Relaxed crystal structures

MgHfB4 (P6/mmm), relaxed in PBEsol:
{"group": "P6/mmm", "cell": {"a": 3.1, "c": 7.003}, "sites": [["Mg", "1a", 0, 0, 0], ["Hf", "1b", 0, 0, 0.5], ["B", "4h", "1/3", "2/3", 0.2552]]}
